Relaxed structures: P42/nmc ZrO2(001) on P63mc MgTe(11-20)

9 cells of ZrO2(001) on 2 of MgTe(11-20), with [010] along [1-101]; the film is strained by +3.4% and −2.5% in the plane and +0.3% along its normal. The learned potential PET-MAD placed the film on the substrate, for up to three pairs of terminations. DFT then relaxed up to 6 Å on each side of the interface, with the rest of the substrate held and the rest of the film rigid, and the same atoms of each slab alone.

The interface (32 Mg, 126 O, 32 Te and 63 Zr atoms), relaxed in r2SCAN+rVV10:
253
Lattice="7.4361 7.8884 0 -7.4361 7.8884 0 0 0 50.4" pbc="T T F"
Te 0.86 6.428 7.54
Te -2.862 9.36 7.537
Te 4.574 9.36 7.537
Te 0.86 14.316 7.54
Mg -0.322 0.872 8.258
Mg -4.037 7.025 8.26
Mg 3.399 7.025 8.26
Mg -0.322 8.76 8.258
Mg 0.056 5.284 9.92
Mg -3.665 10.497 9.923
Mg 3.771 10.497 9.923
Mg 0.056 13.173 9.92
Te 0.951 2.617 9.994
Te -2.765 5.275 9.991
Te 4.671 5.275 9.991
Te 0.951 10.505 9.994
Mg 0.02 1.315 12.27
Mg -3.698 6.574 12.27
Te 0.947 6.574 12.27
Mg 3.738 6.574 12.27
Te -2.771 9.203 12.27
Mg 0.02 9.203 12.27
Te 4.665 9.203 12.27
Te 0.947 14.462 12.27
Te 0.947 2.63 14.547
Te -2.772 5.259 14.547
Mg 0.02 5.259 14.547
Te 4.665 5.259 14.547
Mg -3.698 10.518 14.547
Te 0.947 10.518 14.547
Mg 3.738 10.518 14.547
Mg 0.02 13.147 14.547
Mg 0.02 1.315 16.824
Mg -3.698 6.574 16.824
Te 0.947 6.574 16.824
Mg 3.738 6.574 16.824
Te -2.771 9.203 16.824
Mg 0.02 9.203 16.824
Te 4.665 9.203 16.824
Te 0.947 14.462 16.824
Te 1.036 2.658 19.007
Mg 3.687 10.598 19.044
Mg -0.011 13.129 19.045
Mg 0.039 5.247 19.136
Te 4.649 5.227 19.116
Te 0.893 10.515 19.105
Te -2.757 5.342 19.165
Mg -3.618 10.467 19.169
Te 4.765 9.038 21.052
Mg 0.069 1.243 21.173
Te 1.006 6.685 21.349
Te 0.989 14.447 21.262
Mg 3.808 6.538 21.409
Mg -3.695 6.853 21.367
Mg -0.084 9.292 21.43
Te -2.902 9.523 21.708
Te 0.115 3.03 23.202
Mg 4.595 10.657 23.268
Te 1.644 10.236 23.373
Mg 0.641 12.762 23.399
Te -3.059 5.437 23.607
Mg 2.961 3.42 23.654
Mg 0.761 5.975 23.998
Te -2.265 13.246 23.953
O 2.271 4.96 24.855
O 1.499 7.497 25.202
O -4.95 10.273 25.238
O 4.327 10.392 25.22
O 1.382 13.16 25.177
O 6.814 7.997 25.258
O -0.845 10.262 25.308
O -2.813 7.905 25.351
O -0.307 5.278 25.489
Zr 2.892 11.89 25.933
Zr 0.964 3.645 26.046
Zr 0.596 9.119 26.11
Zr -1.809 6.342 26.269
Zr 2.817 6.397 26.277
Zr 5.529 9.196 26.266
Zr 0.364 14.538 26.26
Zr -4.112 8.865 26.358
Zr -1.752 11.546 26.408
O 4.241 7.737 26.966
O 1.916 10.393 26.996
O -0.59 2.692 27.06
O -3.19 5.017 27.054
O -5.608 7.696 27.152
O -0.672 7.902 27.152
O -0.68 13.067 27.238
O -3.004 10.277 27.345
O 1.742 5.016 27.41
O 4.279 5.024 27.729
O 1.887 2.398 27.824
O 1.854 7.625 27.832
O 1.88 12.918 27.788
O -3.086 7.623 27.94
O 6.742 7.761 27.898
O 4.478 10.178 27.919
O -0.558 10.429 27.878
O -0.878 5.362 28.027
Zr -1.744 3.678 28.795
Zr -4.254 6.224 28.841
Zr 5.636 6.224 28.845
Zr -1.723 8.941 28.849
Zr 3.209 8.88 28.793
Zr 0.731 1.028 28.866
Zr 3.154 3.651 28.862
Zr 0.689 6.256 28.919
Zr 0.792 11.595 28.855
O -0.536 2.355 29.814
O -3.055 4.91 29.842
O -5.515 7.557 29.831
O 4.392 7.563 29.794
O 1.946 10.202 29.786
O 1.941 4.936 29.939
O -0.538 7.634 29.882
O -3.031 10.236 29.889
O -0.53 12.859 29.852
O 1.919 2.281 30.427
O 4.447 4.971 30.395
O 1.938 7.561 30.45
O 1.931 12.821 30.427
O -0.53 4.944 30.468
O -3.03 7.556 30.472
O 6.89 7.57 30.455
O -0.535 10.21 30.452
O 4.399 10.172 30.476
Zr 0.698 3.623 31.457
Zr -1.781 6.252 31.457
Zr 3.176 6.252 31.457
Zr -4.26 8.881 31.457
Zr 0.698 8.881 31.457
Zr 5.655 8.881 31.457
Zr -1.781 11.511 31.457
Zr 3.176 11.511 31.457
Zr 0.698 14.14 31.457
O -0.537 2.303 32.481
O -3.015 4.932 32.481
O 1.942 4.932 32.481
O -5.494 7.562 32.481
O -0.537 7.562 32.481
O 4.421 7.562 32.481
O -3.015 10.191 32.481
O 1.942 10.191 32.481
O -0.537 12.821 32.481
O 1.942 2.302 33.043
O -0.537 4.932 33.043
O 4.421 4.932 33.043
O -3.015 7.561 33.043
O 1.942 7.561 33.043
O 6.9 7.561 33.043
O -0.537 10.191 33.043
O 4.421 10.191 33.043
O 1.942 12.82 33.043
Zr 0.698 0.99 34.067
Zr -1.781 3.619 34.067
Zr 3.176 3.619 34.067
Zr -4.26 6.248 34.067
Zr 0.698 6.248 34.067
Zr 5.655 6.248 34.067
Zr -1.781 8.878 34.067
Zr 3.176 8.878 34.067
Zr 0.698 11.507 34.067
O -0.538 2.307 35.091
O -3.017 4.937 35.091
O 1.94 4.937 35.091
O -5.496 7.566 35.091
O -0.538 7.566 35.091
O 4.419 7.566 35.091
O -3.017 10.196 35.091
O 1.94 10.196 35.091
O -0.538 12.825 35.091
O 1.939 2.307 35.652
O -0.54 4.936 35.652
O 4.418 4.936 35.652
O -3.018 7.565 35.652
O 1.939 7.565 35.652
O 6.896 7.566 35.652
O -0.54 10.195 35.652
O 4.418 10.195 35.652
O 1.939 12.824 35.652
Zr 0.698 3.623 36.676
Zr -1.781 6.252 36.676
Zr 3.176 6.252 36.676
Zr -4.26 8.881 36.676
Zr 0.698 8.881 36.676
Zr 5.655 8.881 36.676
Zr -1.781 11.511 36.676
Zr 3.176 11.511 36.676
Zr 0.698 14.14 36.676
O -0.532 2.299 37.669
O -3.011 4.929 37.669
O 1.946 4.929 37.669
O -5.49 7.558 37.669
O -0.532 7.558 37.669
O 4.425 7.558 37.669
O -3.011 10.188 37.669
O 1.946 10.188 37.669
O -0.532 12.817 37.669
O 1.946 2.304 38.308
O -0.533 4.933 38.308
O 4.425 4.933 38.308
O -3.012 7.563 38.308
O 1.946 7.563 38.308
O 6.903 7.563 38.308
O -0.533 10.192 38.308
O 4.425 10.192 38.308
O 1.946 12.822 38.308
Zr 0.693 0.999 39.299
Zr -1.786 3.628 39.299
Zr 3.172 3.628 39.299
Zr -4.264 6.257 39.299
Zr 0.693 6.257 39.299
Zr 5.65 6.258 39.299
Zr -1.786 8.887 39.299
Zr 3.172 8.887 39.299
Zr 0.693 11.516 39.299
O -0.524 2.333 40.257
O -3.003 4.962 40.257
O 1.954 4.962 40.257
O -5.482 7.592 40.257
O -0.524 7.592 40.257
O 4.433 7.592 40.257
O -3.003 10.221 40.257
O 1.954 10.221 40.257
O -0.524 12.851 40.257
O 1.958 2.341 41.017
O -0.52 4.971 41.017
O 4.437 4.971 41.017
O -2.999 7.6 41.017
O 1.958 7.6 41.017
O 6.916 7.6 41.017
O -0.52 10.23 41.017
O 4.437 10.23 41.017
O 1.958 12.859 41.017
Zr 0.717 3.655 41.941
Zr -1.762 6.285 41.941
Zr 3.196 6.285 41.941
Zr -4.241 8.914 41.941
Zr 0.717 8.914 41.941
Zr 5.674 8.914 41.941
Zr -1.762 11.543 41.941
Zr 3.195 11.543 41.941
Zr 0.717 14.173 41.941
O -0.526 2.344 42.878
O -3.005 4.973 42.878
O 1.953 4.973 42.878
O -5.484 7.603 42.878
O -0.526 7.603 42.878
O 4.431 7.603 42.878
O -3.005 10.232 42.878
O 1.953 10.232 42.878
O -0.526 12.861 42.878

The strained slab of P42/nmc ZrO2(001) alone (126 O and 63 Zr atoms), relaxed in r2SCAN+rVV10:
189
Lattice="7.4361 7.8884 0 -7.4361 7.8884 0 0 0 30.72" pbc="T T F"
O 6.486 8.234 6.52
O 4.007 10.863 6.52
O 1.528 13.492 6.52
O 2.005 2.466 6.584
O -0.473 5.096 6.584
O 3.938 5.439 6.557
O -2.951 7.726 6.584
O 1.459 8.069 6.558
O -1.019 10.699 6.558
Zr 5.182 9.551 7.422
Zr 2.703 12.181 7.422
Zr 0.225 14.811 7.422
Zr 0.775 3.728 7.505
Zr -1.703 6.358 7.506
Zr 2.696 6.815 7.466
Zr -4.182 8.987 7.506
Zr 0.217 9.444 7.467
Zr -2.261 12.074 7.466
O 4.11 8.029 8.274
O 1.631 10.659 8.274
O -0.848 13.289 8.273
O -0.781 2.722 8.353
O 1.716 5.283 8.444
O -3.261 5.352 8.352
O -0.761 7.912 8.445
O -5.739 7.981 8.353
O -3.241 10.543 8.444
O 4.288 5.121 9.248
O 1.809 7.75 9.248
O 6.759 7.79 9.229
O -0.67 10.379 9.248
O 4.28 10.418 9.229
O 1.801 13.048 9.23
O 1.674 2.67 9.261
O -0.806 5.3 9.261
O -3.284 7.93 9.262
Zr 0.737 1.057 10.166
Zr -1.742 3.686 10.166
Zr 3.209 3.659 10.203
Zr -4.221 6.315 10.166
Zr 0.73 6.288 10.203
Zr 5.715 6.275 10.169
Zr -1.748 8.917 10.204
Zr 3.236 8.904 10.169
Zr 0.758 11.534 10.169
O 4.427 7.585 11.127
O 1.948 10.214 11.127
O -0.531 12.844 11.126
O -0.557 2.339 11.151
O -3.036 4.968 11.151
O 1.94 4.975 11.196
O -5.514 7.598 11.151
O -0.538 7.604 11.196
O -3.017 10.234 11.196
O 1.941 2.297 11.786
O -0.538 4.926 11.786
O 4.437 4.948 11.797
O -3.016 7.556 11.786
O 1.959 7.577 11.797
O 6.894 7.556 11.793
O -0.52 10.207 11.797
O 4.415 10.186 11.793
O 1.936 12.815 11.793
Zr 0.703 3.615 12.79
Zr -1.776 6.245 12.79
Zr 3.181 6.245 12.79
Zr -4.255 8.874 12.79
Zr 0.703 8.874 12.79
Zr 5.66 8.874 12.79
Zr -1.776 11.504 12.79
Zr 3.181 11.504 12.79
Zr 0.703 14.133 12.79
O -0.532 2.296 13.813
O -3.011 4.925 13.813
O 1.947 4.925 13.813
O -5.489 7.554 13.813
O -0.532 7.554 13.813
O 4.425 7.554 13.813
O -3.011 10.184 13.813
O 1.947 10.184 13.813
O -0.532 12.813 13.813
O 1.947 2.295 14.375
O -0.532 4.924 14.375
O 4.426 4.924 14.375
O -3.01 7.554 14.375
O 1.947 7.554 14.375
O 6.904 7.554 14.375
O -0.532 10.183 14.375
O 4.426 10.183 14.375
O 1.947 12.813 14.375
Zr 0.702 0.982 15.399
Zr -1.776 3.612 15.399
Zr 3.181 3.612 15.399
Zr -4.255 6.241 15.399
Zr 0.702 6.241 15.399
Zr 5.66 6.241 15.399
Zr -1.776 8.871 15.399
Zr 3.181 8.871 15.399
Zr 0.702 11.5 15.399
O -0.534 2.3 16.423
O -3.012 4.929 16.423
O 1.945 4.929 16.423
O -5.491 7.559 16.423
O -0.534 7.559 16.423
O 4.424 7.559 16.423
O -3.012 10.188 16.423
O 1.945 10.188 16.423
O -0.534 12.818 16.423
O 1.944 2.299 16.984
O -0.535 4.929 16.984
O 4.423 4.929 16.984
O -3.014 7.558 16.984
O 1.944 7.558 16.984
O 6.901 7.558 16.984
O -0.535 10.188 16.984
O 4.423 10.188 16.984
O 1.944 12.817 16.984
Zr 0.703 3.615 18.008
Zr -1.776 6.245 18.008
Zr 3.181 6.245 18.008
Zr -4.255 8.874 18.008
Zr 0.703 8.874 18.008
Zr 5.66 8.874 18.008
Zr -1.776 11.504 18.008
Zr 3.181 11.504 18.008
Zr 0.703 14.133 18.008
O -0.527 2.292 19.002
O -3.006 4.921 19.002
O 1.951 4.921 19.002
O -5.485 7.551 19.002
O -0.527 7.551 19.002
O 4.43 7.551 19.002
O -3.006 10.18 19.002
O 1.951 10.18 19.002
O -0.528 12.81 19.002
O 1.951 2.296 19.64
O -0.528 4.926 19.64
O 4.429 4.926 19.64
O -3.007 7.555 19.64
O 1.951 7.555 19.64
O 6.908 7.555 19.64
O -0.528 10.185 19.64
O 4.429 10.185 19.64
O 1.951 12.814 19.64
Zr 0.698 0.991 20.631
Zr -1.781 3.621 20.631
Zr 3.177 3.621 20.631
Zr -4.26 6.25 20.631
Zr 0.698 6.25 20.631
Zr 5.655 6.25 20.631
Zr -1.781 8.879 20.631
Zr 3.177 8.88 20.631
Zr 0.698 11.509 20.631
O -0.519 2.325 21.589
O -2.998 4.955 21.589
O 1.959 4.955 21.589
O -5.477 7.584 21.589
O -0.52 7.584 21.589
O 4.438 7.584 21.589
O -2.998 10.214 21.589
O 1.959 10.214 21.589
O -0.519 12.843 21.589
O 1.963 2.334 22.349
O -0.515 4.963 22.349
O 4.442 4.963 22.349
O -2.994 7.593 22.349
O 1.963 7.593 22.349
O 6.921 7.593 22.349
O -0.516 10.222 22.349
O 4.442 10.222 22.349
O 1.963 12.852 22.349
Zr 0.722 3.648 23.273
Zr -1.757 6.277 23.273
Zr 3.2 6.277 23.273
Zr -4.236 8.907 23.273
Zr 0.722 8.907 23.273
Zr 5.679 8.907 23.273
Zr -1.757 11.536 23.273
Zr 3.2 11.536 23.273
Zr 0.722 14.166 23.273
O -0.521 2.336 24.211
O -3 4.966 24.211
O 1.958 4.966 24.211
O -5.479 7.595 24.211
O -0.521 7.595 24.211
O 4.436 7.595 24.211
O -3 10.225 24.211
O 1.958 10.225 24.211
O -0.521 12.854 24.211
